Relaxed structures from a DFT study of the reaction BCl3 → BCl2* + Cl* (dissociative adsorption) on bare α-quartz SiO2(0001), closed by siloxane bridges

They can include metastable forms, forms that only their symmetry keeps from distorting, and reference structures, such as a clean host or a free molecule. Many lattices were held, and may come from another functional. Learned potentials proposed many of the starting structures, and made any amorphous part.

A slab (14 H, 77 O and 35 Si atoms), relaxed in r2SCAN+rVV10 with the first 56 atoms held:
126
Lattice="12.8783 0 0 -6.4392 11.153 0 0 0 25" pbc="T T F"
O 4.898 0.035 6
H 0.004 0.703 6.009
O 0.299 1.628 6
H 8.283 2.296 6.009
O 8.578 3.221 6
H 3.683 3.89 6.009
O 3.978 4.815 6
H -0.916 5.483 6.009
O -0.621 6.408 6
H 7.363 7.076 6.009
O 7.658 8.001 6
H 2.764 8.669 6.009
O 3.058 9.595 6
H -1.836 10.263 6.009
H 6.634 0.006 6.192
H 2.035 1.599 6.192
H 10.314 3.192 6.192
H 5.714 4.786 6.192
H 1.115 6.379 6.192
H -3.484 7.972 6.192
H 4.794 9.565 6.192
O 7.541 0.274 6.441
O 2.942 1.867 6.441
O -1.658 3.46 6.441
O 6.621 5.053 6.441
O 2.022 6.647 6.441
O -2.578 8.24 6.441
O 5.701 9.833 6.441
Si 4.106 0.968 7.098
Si -0.493 2.562 7.098
Si 7.786 4.155 7.098
Si 3.187 5.748 7.098
Si -1.413 7.341 7.098
Si 6.866 8.935 7.098
Si 2.267 10.528 7.098
O 9.677 0.513 7.697
O 5.077 2.107 7.697
O 0.478 3.7 7.697
O 8.757 5.293 7.697
O 4.157 6.887 7.697
O -0.442 8.48 7.697
O -5.042 10.073 7.697
O -0.869 1.538 8.291
O 7.41 3.131 8.291
O 2.81 4.724 8.291
O -1.789 6.317 8.291
O 6.49 7.911 8.291
O 1.891 9.504 8.291
O -2.709 11.097 8.291
Si 10.744 0.739 8.89
Si 6.144 2.333 8.89
Si 1.545 3.926 8.89
Si -3.054 5.519 8.89
Si 5.225 7.113 8.89
Si 0.625 8.706 8.89
Si -3.974 10.299 8.89
O 6.544 0.878 9.453
O 1.944 2.471 9.451
O 10.225 4.065 9.453
O 5.625 5.658 9.453
O 1.026 7.252 9.454
O -3.574 8.845 9.453
O 4.705 10.438 9.453
O 10.154 1.573 10.136
O 5.555 3.166 10.136
O 0.956 4.76 10.135
O -3.645 6.352 10.135
O 4.634 7.946 10.135
O 0.035 9.538 10.136
O -4.565 11.131 10.136
Si 1.861 1.481 10.715
Si 10.143 3.075 10.717
Si 5.543 4.669 10.717
Si 0.944 6.261 10.718
Si -3.657 7.854 10.716
Si 4.621 9.448 10.716
Si 0.022 11.041 10.716
O 7.706 0.245 11.685
O 0.548 1.587 11.665
O 3.106 1.839 11.684
O 8.829 3.181 11.665
O -1.491 3.431 11.686
O 4.23 4.775 11.665
O 6.788 5.025 11.686
O -0.37 6.368 11.667
O 2.188 6.621 11.687
O 7.908 7.961 11.665
O -2.413 8.212 11.687
O 3.308 9.554 11.665
O 5.866 9.804 11.685
O -1.292 11.147 11.664
Si 7.831 0.32 13.301
Si 0.507 1.434 13.29
Si 3.231 1.912 13.299
Si 8.788 3.026 13.29
Si -1.367 3.506 13.302
Si 4.188 4.62 13.29
Si 6.913 5.098 13.302
Si -0.411 6.215 13.292
Si 2.314 6.693 13.302
Si 7.867 7.808 13.291
Si -2.287 8.287 13.302
Si 3.267 9.401 13.291
Si 5.991 9.879 13.301
Si -1.333 10.995 13.289
O 8.867 1.474 13.701
O 4.265 3.067 13.702
O -0.334 4.663 13.706
O 7.945 6.256 13.705
O 3.345 7.85 13.708
O -1.254 9.443 13.703
O -5.853 11.034 13.703
O 3.757 0.493 13.849
O 6.377 0.602 13.93
O -0.84 2.089 13.853
O 1.778 2.193 13.932
O 7.44 3.68 13.851
O 10.058 3.785 13.934
O 2.842 5.276 13.852
O 5.46 5.376 13.934
O -1.759 6.87 13.853
O 0.86 6.972 13.934
O 6.518 8.462 13.851
O -3.742 8.568 13.932
O 1.918 10.055 13.851
O 4.537 10.162 13.931

A slab (1 B, 3 Cl, 14 H, 77 O and 35 Si atoms), relaxed in r2SCAN+rVV10 with the first 56 atoms held:
130
Lattice="12.8783 0 0 -6.4392 11.153 0 0 0 25" pbc="T T F"
O 4.898 0.035 6
H 0.004 0.703 6.009
O 0.299 1.628 6
H 8.283 2.296 6.009
O 8.578 3.221 6
H 3.683 3.89 6.009
O 3.978 4.815 6
H -0.916 5.483 6.009
O -0.621 6.408 6
H 7.363 7.076 6.009
O 7.658 8.001 6
H 2.764 8.669 6.009
O 3.058 9.595 6
H -1.836 10.263 6.009
H 6.634 0.006 6.192
H 2.035 1.599 6.192
H 10.314 3.192 6.192
H 5.714 4.786 6.192
H 1.115 6.379 6.192
H -3.484 7.972 6.192
H 4.794 9.565 6.192
O 7.541 0.274 6.441
O 2.942 1.867 6.441
O -1.658 3.46 6.441
O 6.621 5.053 6.441
O 2.022 6.647 6.441
O -2.578 8.24 6.441
O 5.701 9.833 6.441
Si 4.106 0.968 7.098
Si -0.493 2.562 7.098
Si 7.786 4.155 7.098
Si 3.187 5.748 7.098
Si -1.413 7.341 7.098
Si 6.866 8.935 7.098
Si 2.267 10.528 7.098
O 9.677 0.513 7.697
O 5.077 2.107 7.697
O 0.478 3.7 7.697
O 8.757 5.293 7.697
O 4.157 6.887 7.697
O -0.442 8.48 7.697
O -5.042 10.073 7.697
O -0.869 1.538 8.291
O 7.41 3.131 8.291
O 2.81 4.724 8.291
O -1.789 6.317 8.291
O 6.49 7.911 8.291
O 1.891 9.504 8.291
O -2.709 11.097 8.291
Si 10.744 0.739 8.89
Si 6.144 2.333 8.89
Si 1.545 3.926 8.89
Si -3.054 5.519 8.89
Si 5.225 7.113 8.89
Si 0.625 8.706 8.89
Si -3.974 10.299 8.89
O 5.625 5.657 9.45
O 6.545 0.879 9.454
O 1.944 2.471 9.453
O 10.223 4.065 9.455
O 1.023 7.251 9.454
O -3.568 8.846 9.45
O 4.708 10.438 9.451
O 10.155 1.572 10.136
O 5.55 3.165 10.133
O 0.952 4.758 10.134
O -3.644 6.354 10.135
O 4.636 7.946 10.136
O 0.037 9.54 10.136
O -4.565 11.131 10.135
Si 1.862 1.481 10.716
Si 10.142 3.074 10.718
Si 5.541 4.668 10.713
Si 0.94 6.26 10.717
Si -3.654 7.857 10.715
Si 4.624 9.45 10.716
Si 0.023 11.042 10.718
O 7.705 0.249 11.688
O 0.55 1.586 11.668
O 3.107 1.839 11.683
O 8.829 3.179 11.668
O -1.492 3.432 11.687
O 4.229 4.779 11.663
O 6.787 5.022 11.68
O -0.372 6.367 11.667
O 2.185 6.614 11.685
O 7.909 7.972 11.659
O -2.41 8.211 11.687
O 3.309 9.562 11.661
O 5.866 9.808 11.688
O -1.291 11.147 11.666
Si 7.831 0.32 13.304
Si 0.509 1.433 13.293
Si 3.234 1.914 13.299
Si 8.788 3.026 13.294
Si -1.367 3.506 13.303
Si 4.189 4.622 13.288
Si 6.919 5.1 13.294
Si -0.412 6.214 13.293
Si 2.312 6.692 13.301
Si 7.869 7.811 13.285
Si -2.287 8.286 13.303
Si 3.267 9.403 13.286
Si 5.991 9.878 13.304
Si -1.332 10.994 13.292
O 8.864 1.475 13.71
O 4.27 3.069 13.697
O -0.335 4.662 13.708
O 7.955 6.256 13.684
O 3.346 7.85 13.692
O -1.254 9.443 13.707
O -5.855 11.034 13.71
O 7.438 3.683 13.849
O 6.519 8.458 13.849
O 3.759 0.497 13.852
O 6.377 0.6 13.935
O -0.838 2.089 13.854
O 1.781 2.194 13.932
O 10.058 3.785 13.936
O 2.844 5.277 13.854
O 5.463 5.385 13.927
O -1.759 6.87 13.855
O 0.86 6.973 13.934
O -3.741 8.569 13.932
O 1.919 10.054 13.85
O 4.537 10.157 13.935
Cl 4.594 7.314 16.795
Cl 7.126 5.686 16.925
B 5.386 5.771 16.901
Cl 4.443 4.313 17.027

A slab (1 B, 3 Cl, 14 H, 77 O and 35 Si atoms), relaxed in r2SCAN+rVV10 with the first 56 atoms held:
130
Lattice="12.8783 0 0 -6.4392 11.153 0 0 0 25" pbc="T T F"
O 4.898 0.035 6
H 0.004 0.703 6.009
O 0.299 1.628 6
H 8.283 2.296 6.009
O 8.578 3.221 6
H 3.683 3.89 6.009
O 3.978 4.815 6
H -0.916 5.483 6.009
O -0.621 6.408 6
H 7.363 7.076 6.009
O 7.658 8.001 6
H 2.764 8.669 6.009
O 3.058 9.595 6
H -1.836 10.263 6.009
H 6.634 0.006 6.192
H 2.035 1.599 6.192
H 10.314 3.192 6.192
H 5.714 4.786 6.192
H 1.115 6.379 6.192
H -3.484 7.972 6.192
H 4.794 9.565 6.192
O 7.541 0.274 6.441
O 2.942 1.867 6.441
O -1.658 3.46 6.441
O 6.621 5.053 6.441
O 2.022 6.647 6.441
O -2.578 8.24 6.441
O 5.701 9.833 6.441
Si 4.106 0.968 7.098
Si -0.493 2.562 7.098
Si 7.786 4.155 7.098
Si 3.187 5.748 7.098
Si -1.413 7.341 7.098
Si 6.866 8.935 7.098
Si 2.267 10.528 7.098
O 9.677 0.513 7.697
O 5.077 2.107 7.697
O 0.478 3.7 7.697
O 8.757 5.293 7.697
O 4.157 6.887 7.697
O -0.442 8.48 7.697
O -5.042 10.073 7.697
O -0.869 1.538 8.291
O 7.41 3.131 8.291
O 2.81 4.724 8.291
O -1.789 6.317 8.291
O 6.49 7.911 8.291
O 1.891 9.504 8.291
O -2.709 11.097 8.291
Si 10.744 0.739 8.89
Si 6.144 2.333 8.89
Si 1.545 3.926 8.89
Si -3.054 5.519 8.89
Si 5.225 7.113 8.89
Si 0.625 8.706 8.89
Si -3.974 10.299 8.89
O 10.205 4.065 9.448
O 6.573 0.894 9.455
O 5.695 5.693 9.489
O 1.042 7.274 9.481
O -3.433 8.934 9.512
O 4.687 10.441 9.47
O 1.962 2.511 9.609
O -5.015 11.11 9.805
O 10.189 1.588 10.146
O 0.881 4.778 10.079
O -3.595 6.408 10.127
O 4.586 7.937 10.109
O 0.045 9.568 10.134
O 5.674 3.238 10.184
Si 1.58 1.302 10.633
Si 10.151 3.09 10.724
Si 0.959 6.248 10.715
Si -3.52 7.901 10.734
Si 4.608 9.425 10.711
Si 0.094 11.067 10.729
Si 5.758 4.75 10.789
O 0.313 1.633 11.598
O 2.266 6.478 11.639
O 5.255 0.136 11.702
O 7.807 0.232 11.679
O 2.67 0.746 11.704
O 8.828 3.171 11.661
O -1.517 3.54 11.699
O 7.028 5.202 11.709
O -0.31 6.388 11.71
O 8.058 8.122 11.668
O -2.256 8.21 11.697
O 3.308 9.525 11.675
O 5.863 9.712 11.686
O 4.631 5.036 11.921
O 3.573 2.916 12.314
Si 3.023 1.592 13.021
Si 0.378 1.448 13.232
Si 4.012 4.195 13.163
Si 7.964 0.331 13.295
Si 8.812 3.065 13.289
Si -1.384 3.585 13.316
Si 7.188 5.3 13.325
Si -0.323 6.249 13.336
Si 2.426 6.567 13.252
Si 8.104 7.953 13.285
Si -2.1 8.398 13.303
Si 3.297 9.321 13.293
Si 6.02 9.826 13.292
Si -1.184 11.134 13.327
O 8.351 6.382 13.6
O 3.417 7.759 13.649
O 8.968 1.516 13.696
O -1.072 9.567 13.673
O -5.939 11.068 13.662
O 1.725 2.092 13.841
O 7.495 3.803 13.832
O -0.326 4.698 13.755
O 2.891 5.136 13.816
O -0.911 2.146 13.861
O 10.045 3.879 13.938
O 1.008 6.925 13.929
O -1.597 7.007 13.933
O 6.739 8.522 13.882
O -3.541 8.768 13.92
O 1.994 10.053 13.869
O 3.96 0.688 13.954
O 6.544 0.702 13.951
O 4.578 10.028 13.964
O 4.798 3.421 14.375
Cl 5.729 6.016 14.56
B 4.785 3.279 15.713
Cl 6.199 2.685 16.553
Cl 3.354 3.649 16.656

A slab (1 B, 3 Cl, 14 H, 77 O and 35 Si atoms), relaxed in r2SCAN+rVV10 with the first 56 atoms held:
130
Lattice="12.8783 0 0 -6.4392 11.153 0 0 0 25" pbc="T T F"
O 4.898 0.035 6
H 0.004 0.703 6.009
O 0.299 1.628 6
H 8.283 2.296 6.009
O 8.578 3.221 6
H 3.683 3.89 6.009
O 3.978 4.815 6
H -0.916 5.483 6.009
O -0.621 6.408 6
H 7.363 7.076 6.009
O 7.658 8.001 6
H 2.764 8.669 6.009
O 3.058 9.595 6
H -1.836 10.263 6.009
H 6.634 0.006 6.192
H 2.035 1.599 6.192
H 10.314 3.192 6.192
H 5.714 4.786 6.192
H 1.115 6.379 6.192
H -3.484 7.972 6.192
H 4.794 9.565 6.192
O 7.541 0.274 6.441
O 2.942 1.867 6.441
O -1.658 3.46 6.441
O 6.621 5.053 6.441
O 2.022 6.647 6.441
O -2.578 8.24 6.441
O 5.701 9.833 6.441
Si 4.106 0.968 7.098
Si -0.493 2.562 7.098
Si 7.786 4.155 7.098
Si 3.187 5.748 7.098
Si -1.413 7.341 7.098
Si 6.866 8.935 7.098
Si 2.267 10.528 7.098
O 9.677 0.513 7.697
O 5.077 2.107 7.697
O 0.478 3.7 7.697
O 8.757 5.293 7.697
O 4.157 6.887 7.697
O -0.442 8.48 7.697
O -5.042 10.073 7.697
O -0.869 1.538 8.291
O 7.41 3.131 8.291
O 2.81 4.724 8.291
O -1.789 6.317 8.291
O 6.49 7.911 8.291
O 1.891 9.504 8.291
O -2.709 11.097 8.291
Si 10.744 0.739 8.89
Si 6.144 2.333 8.89
Si 1.545 3.926 8.89
Si -3.054 5.519 8.89
Si 5.225 7.113 8.89
Si 0.625 8.706 8.89
Si -3.974 10.299 8.89
O 4.709 10.438 9.45
O 6.544 0.878 9.453
O 1.945 2.472 9.454
O 10.223 4.065 9.454
O 5.624 5.657 9.451
O 1.022 7.25 9.452
O -3.569 8.845 9.451
O 10.155 1.572 10.136
O 5.552 3.166 10.134
O 0.95 4.758 10.133
O -3.644 6.353 10.135
O 4.637 7.947 10.136
O 0.036 9.54 10.135
O -4.564 11.132 10.136
Si 1.863 1.481 10.718
Si 10.141 3.074 10.718
Si 5.541 4.668 10.714
Si 0.938 6.26 10.716
Si -3.654 7.856 10.716
Si 4.625 9.45 10.715
Si 0.022 11.041 10.717
O 7.704 0.248 11.687
O 0.55 1.586 11.668
O 3.107 1.841 11.686
O 8.828 3.179 11.667
O -1.492 3.432 11.687
O 4.229 4.776 11.664
O 6.786 5.024 11.682
O -0.373 6.367 11.667
O 2.184 6.614 11.682
O 7.91 7.969 11.661
O -2.411 8.211 11.687
O 3.31 9.565 11.66
O 5.867 9.809 11.688
O -1.292 11.148 11.666
Si 7.83 0.319 13.304
Si 0.509 1.434 13.294
Si 3.233 1.915 13.302
Si 8.786 3.027 13.292
Si -1.367 3.507 13.302
Si 4.188 4.622 13.289
Si 6.917 5.101 13.296
Si -0.412 6.215 13.294
Si 2.312 6.692 13.297
Si 7.869 7.811 13.286
Si -2.287 8.287 13.303
Si 3.267 9.404 13.284
Si 5.992 9.879 13.304
Si -1.333 10.995 13.292
O 8.863 1.475 13.708
O 4.269 3.07 13.702
O -0.335 4.663 13.707
O 7.953 6.256 13.69
O 3.347 7.849 13.685
O -1.254 9.443 13.706
O -5.855 11.035 13.711
O 6.519 8.459 13.848
O 3.759 0.497 13.852
O 6.377 0.6 13.935
O -0.839 2.09 13.853
O 1.78 2.194 13.935
O 7.437 3.683 13.85
O 10.057 3.786 13.934
O 2.842 5.277 13.85
O 5.46 5.386 13.928
O -1.759 6.87 13.855
O 0.861 6.973 13.933
O -3.741 8.569 13.933
O 1.92 10.054 13.851
O 4.537 10.157 13.935
Cl 4.665 7.478 16.756
B 5.322 5.878 16.907
Cl 4.255 4.506 17.027
Cl 7.046 5.647 16.98

A slab (1 B, 3 Cl, 14 H, 77 O and 35 Si atoms), relaxed in r2SCAN+rVV10 with the first 56 atoms held:
130
Lattice="12.8783 0 0 -6.4392 11.153 0 0 0 25" pbc="T T F"
O 4.898 0.035 6
H 0.004 0.703 6.009
O 0.299 1.628 6
H 8.283 2.296 6.009
O 8.578 3.221 6
H 3.683 3.89 6.009
O 3.978 4.815 6
H -0.916 5.483 6.009
O -0.621 6.408 6
H 7.363 7.076 6.009
O 7.658 8.001 6
H 2.764 8.669 6.009
O 3.058 9.595 6
H -1.836 10.263 6.009
H 6.634 0.006 6.192
H 2.035 1.599 6.192
H 10.314 3.192 6.192
H 5.714 4.786 6.192
H 1.115 6.379 6.192
H -3.484 7.972 6.192
H 4.794 9.565 6.192
O 7.541 0.274 6.441
O 2.942 1.867 6.441
O -1.658 3.46 6.441
O 6.621 5.053 6.441
O 2.022 6.647 6.441
O -2.578 8.24 6.441
O 5.701 9.833 6.441
Si 4.106 0.968 7.098
Si -0.493 2.562 7.098
Si 7.786 4.155 7.098
Si 3.187 5.748 7.098
Si -1.413 7.341 7.098
Si 6.866 8.935 7.098
Si 2.267 10.528 7.098
O 9.677 0.513 7.697
O 5.077 2.107 7.697
O 0.478 3.7 7.697
O 8.757 5.293 7.697
O 4.157 6.887 7.697
O -0.442 8.48 7.697
O -5.042 10.073 7.697
O -0.869 1.538 8.291
O 7.41 3.131 8.291
O 2.81 4.724 8.291
O -1.789 6.317 8.291
O 6.49 7.911 8.291
O 1.891 9.504 8.291
O -2.709 11.097 8.291
Si 10.744 0.739 8.89
Si 6.144 2.333 8.89
Si 1.545 3.926 8.89
Si -3.054 5.519 8.89
Si 5.225 7.113 8.89
Si 0.625 8.706 8.89
Si -3.974 10.299 8.89
O 5.626 5.657 9.449
O 6.544 0.878 9.454
O 1.944 2.471 9.453
O 10.225 4.065 9.452
O 1.022 7.25 9.452
O -3.573 8.845 9.454
O 4.703 10.437 9.453
O 10.156 1.573 10.136
O 5.555 3.166 10.135
O 0.956 4.759 10.136
O -3.644 6.352 10.136
O 4.637 7.945 10.137
O 0.035 9.539 10.136
O -4.567 11.132 10.134
Si 1.86 1.481 10.716
Si 10.143 3.075 10.716
Si 5.542 4.67 10.713
Si 0.941 6.261 10.716
Si -3.656 7.855 10.717
Si 4.623 9.448 10.718
Si 0.022 11.04 10.718
O 7.706 0.244 11.687
O 0.548 1.587 11.667
O 3.105 1.836 11.684
O 8.828 3.181 11.662
O -1.493 3.434 11.688
O 4.227 4.778 11.659
O 6.783 5.032 11.685
O -0.372 6.364 11.666
O 2.184 6.625 11.684
O 7.909 7.96 11.666
O -2.412 8.213 11.687
O 3.311 9.553 11.668
O 5.866 9.81 11.687
O -1.29 11.147 11.667
Si 7.831 0.317 13.303
Si 0.507 1.435 13.293
Si 3.232 1.911 13.299
Si 8.784 3.025 13.287
Si -1.37 3.506 13.304
Si 4.181 4.618 13.283
Si 6.91 5.099 13.3
Si -0.414 6.214 13.292
Si 2.309 6.693 13.3
Si 7.867 7.806 13.291
Si -2.288 8.286 13.303
Si 3.268 9.398 13.294
Si 5.992 9.88 13.303
Si -1.332 10.994 13.293
O 8.865 1.474 13.704
O 4.268 3.066 13.695
O -0.339 4.662 13.71
O 7.941 6.254 13.707
O 3.344 7.845 13.707
O -1.255 9.442 13.707
O -5.855 11.036 13.709
O 7.432 3.677 13.841
O 2.832 5.27 13.84
O 6.518 8.461 13.848
O 3.758 0.494 13.851
O 6.378 0.6 13.936
O -0.841 2.09 13.854
O 1.779 2.194 13.934
O 10.053 3.785 13.933
O 5.452 5.379 13.93
O -1.762 6.869 13.853
O 0.856 6.973 13.934
O -3.742 8.567 13.932
O 1.92 10.053 13.853
O 4.538 10.155 13.939
Cl 5.152 7.345 16.837
B 5.346 5.621 16.933
Cl 3.944 4.59 17.005
Cl 6.939 4.923 16.998

A slab (1 B, 3 Cl, 14 H, 77 O and 35 Si atoms), relaxed in r2SCAN+rVV10 with the first 56 atoms held:
130
Lattice="12.8783 0 0 -6.4392 11.153 0 0 0 25" pbc="T T F"
O 4.898 0.035 6
H 0.004 0.703 6.009
O 0.299 1.628 6
H 8.283 2.296 6.009
O 8.578 3.222 6
H 3.683 3.89 6.009
O 3.978 4.815 6
H -0.916 5.483 6.009
O -0.621 6.408 6
H 7.363 7.076 6.009
O 7.658 8.001 6
H 2.764 8.669 6.009
O 3.058 9.595 6
H -1.836 10.263 6.009
H 6.634 0.006 6.192
H 2.035 1.599 6.192
H 10.314 3.192 6.192
H 5.714 4.786 6.192
H 1.115 6.379 6.192
H -3.484 7.972 6.192
H 4.794 9.565 6.192
O 7.541 0.274 6.441
O 2.942 1.867 6.441
O -1.658 3.46 6.441
O 6.621 5.054 6.441
O 2.022 6.647 6.441
O -2.578 8.24 6.441
O 5.701 9.833 6.441
Si 4.106 0.968 7.098
Si -0.493 2.562 7.098
Si 7.786 4.155 7.098
Si 3.186 5.748 7.098
Si -1.413 7.342 7.098
Si 6.866 8.935 7.098
Si 2.267 10.528 7.098
O 9.677 0.514 7.697
O 5.077 2.107 7.697
O 0.478 3.7 7.697
O 8.757 5.293 7.697
O 4.157 6.887 7.697
O -0.442 8.48 7.697
O -5.042 10.073 7.697
O -0.869 1.538 8.291
O 7.41 3.131 8.291
O 2.81 4.724 8.291
O -1.789 6.317 8.291
O 6.49 7.911 8.291
O 1.891 9.504 8.291
O -2.709 11.097 8.291
Si 10.744 0.739 8.89
Si 6.144 2.333 8.89
Si 1.545 3.926 8.89
Si -3.054 5.519 8.89
Si 5.224 7.113 8.89
Si 0.625 8.706 8.89
Si -3.974 10.299 8.89
O 4.708 10.437 9.45
O 6.544 0.879 9.454
O 1.944 2.471 9.453
O 10.223 4.065 9.455
O 5.623 5.658 9.451
O 1.022 7.251 9.453
O -3.569 8.845 9.45
O 10.156 1.572 10.137
O 5.55 3.165 10.134
O 0.952 4.758 10.135
O -3.644 6.353 10.135
O 4.636 7.946 10.137
O 0.037 9.54 10.136
O -4.563 11.132 10.136
Si 1.863 1.481 10.717
Si 10.143 3.074 10.719
Si 5.54 4.668 10.714
Si 0.939 6.26 10.716
Si -3.654 7.856 10.715
Si 4.624 9.45 10.716
Si 0.022 11.042 10.718
O 7.704 0.251 11.688
O 0.551 1.586 11.667
O 3.108 1.841 11.685
O 8.83 3.179 11.669
O -1.491 3.433 11.688
O 4.229 4.778 11.665
O 6.787 5.022 11.68
O -0.373 6.366 11.667
O 2.185 6.614 11.684
O 7.909 7.971 11.66
O -2.411 8.211 11.687
O 3.308 9.564 11.66
O 5.866 9.808 11.688
O -1.291 11.147 11.666
Si 7.829 0.321 13.304
Si 0.509 1.433 13.293
Si 3.234 1.915 13.301
Si 8.788 3.027 13.295
Si -1.366 3.506 13.303
Si 4.189 4.623 13.29
Si 6.919 5.101 13.294
Si -0.412 6.215 13.293
Si 2.312 6.694 13.3
Si 7.868 7.811 13.285
Si -2.287 8.286 13.303
Si 3.266 9.405 13.285
Si 5.991 9.878 13.304
Si -1.333 10.994 13.292
O 8.863 1.475 13.711
O 4.269 3.071 13.701
O -0.334 4.663 13.708
O 7.955 6.256 13.685
O 3.346 7.851 13.69
O -1.255 9.443 13.707
O -5.855 11.034 13.71
O 6.518 8.458 13.849
O 1.918 10.055 13.85
O 3.759 0.498 13.852
O 6.376 0.6 13.936
O -0.839 2.089 13.853
O 1.78 2.194 13.933
O 7.438 3.684 13.85
O 10.058 3.786 13.936
O 2.845 5.28 13.854
O 5.463 5.387 13.926
O -1.759 6.87 13.855
O 0.859 6.974 13.933
O -3.742 8.568 13.933
O 4.536 10.158 13.935
Cl 4.56 7.341 16.781
B 5.371 5.81 16.9
Cl 4.447 4.339 17.009
Cl 7.111 5.748 16.954

A slab (1 B, 3 Cl, 14 H, 77 O and 35 Si atoms), relaxed in r2SCAN+rVV10 with the first 56 atoms held:
130
Lattice="12.8783 0 0 -6.4392 11.153 0 0 0 25" pbc="T T F"
O 4.898 0.035 6
H 0.004 0.703 6.009
O 0.299 1.628 6
H 8.283 2.296 6.009
O 8.578 3.222 6
H 3.683 3.89 6.009
O 3.978 4.815 6
H -0.916 5.483 6.009
O -0.621 6.408 6
H 7.363 7.076 6.009
O 7.658 8.001 6
H 2.764 8.669 6.009
O 3.058 9.595 6
H -1.836 10.263 6.009
H 6.634 0.006 6.192
H 2.035 1.599 6.192
H 10.314 3.192 6.192
H 5.714 4.786 6.192
H 1.115 6.379 6.192
H -3.484 7.972 6.192
H 4.794 9.565 6.192
O 7.541 0.274 6.441
O 2.942 1.867 6.441
O -1.658 3.46 6.441
O 6.621 5.054 6.441
O 2.022 6.647 6.441
O -2.578 8.24 6.441
O 5.701 9.833 6.441
Si 4.106 0.968 7.098
Si -0.493 2.562 7.098
Si 7.786 4.155 7.098
Si 3.186 5.748 7.098
Si -1.413 7.342 7.098
Si 6.866 8.935 7.098
Si 2.267 10.528 7.098
O 9.677 0.514 7.697
O 5.077 2.107 7.697
O 0.478 3.7 7.697
O 8.757 5.293 7.697
O 4.157 6.887 7.697
O -0.442 8.48 7.697
O -5.042 10.073 7.697
O -0.869 1.538 8.291
O 7.41 3.131 8.291
O 2.81 4.724 8.291
O -1.789 6.317 8.291
O 6.49 7.911 8.291
O 1.891 9.504 8.291
O -2.709 11.097 8.291
Si 10.744 0.739 8.89
Si 6.144 2.333 8.89
Si 1.545 3.926 8.89
Si -3.054 5.519 8.89
Si 5.224 7.113 8.89
Si 0.625 8.706 8.89
Si -3.974 10.299 8.89
O 6.6 0.888 9.407
O 10.233 4.056 9.406
O 5.871 5.735 9.449
O 1.007 7.257 9.441
O 4.711 10.453 9.499
O 1.944 2.51 9.618
O -3.618 8.902 9.594
O -4.978 11.146 9.82
O 10.149 1.591 10.132
O 0.917 4.795 10.106
O 4.55 7.918 10.097
O 0.041 9.569 10.135
O 5.646 3.229 10.162
O -3.552 6.375 10.16
Si 1.614 1.315 10.688
Si 10.128 3.103 10.691
Si 5.623 4.766 10.7
Si 0.901 6.282 10.71
Si 4.621 9.403 10.712
Si 0.117 11.082 10.692
Si -3.56 7.85 10.815
O 4.144 5.075 11.288
O 7.85 0.233 11.61
O 8.781 3.301 11.595
O 5.295 0.255 11.654
O 0.347 1.61 11.676
O -1.516 3.494 11.663
O -0.395 6.423 11.682
O 2.137 6.683 11.67
O -2.283 8.365 11.676
O 3.329 9.539 11.679
O 5.901 9.582 11.688
O 2.7 0.727 11.778
O 8.108 7.709 11.897
O 6.595 5.098 11.991
O 2.841 3.069 12.219
Si 3.687 4.328 12.64
Si 2.906 1.682 13.065
Si 8.029 0.403 13.214
Si 8.819 3.126 13.222
Si 5.292 0.196 13.283
Si 0.333 1.391 13.311
Si -1.385 3.607 13.275
Si -0.415 6.338 13.315
Si 2.333 6.692 13.277
Si -2.152 8.592 13.278
Si 3.285 9.373 13.298
Si 6.009 9.739 13.299
O 4.97 3.645 13.354
O 9.1 1.556 13.52
Si 6.296 4.548 13.511
Si 8.098 7.875 13.511
O -0.393 4.78 13.724
O 2.916 5.258 13.692
O 3.358 7.829 13.718
O -1.165 9.783 13.681
O -5.979 10.993 13.671
O 10.036 3.966 13.842
O 1.991 10.131 13.85
O 6.634 0.839 13.878
O 4.102 1.063 13.915
O -0.929 2.186 13.884
O -1.653 7.177 13.895
O 6.657 8.417 13.936
O -3.612 8.937 13.871
O 7.496 3.613 13.965
O 0.913 6.985 13.963
O 4.579 10.048 13.955
O 1.662 1.93 14.054
O 8.455 6.499 14.332
Cl 5.734 5.814 14.987
B 8.606 6.437 15.684
Cl 9.025 4.959 16.505
Cl -4.491 7.866 16.692
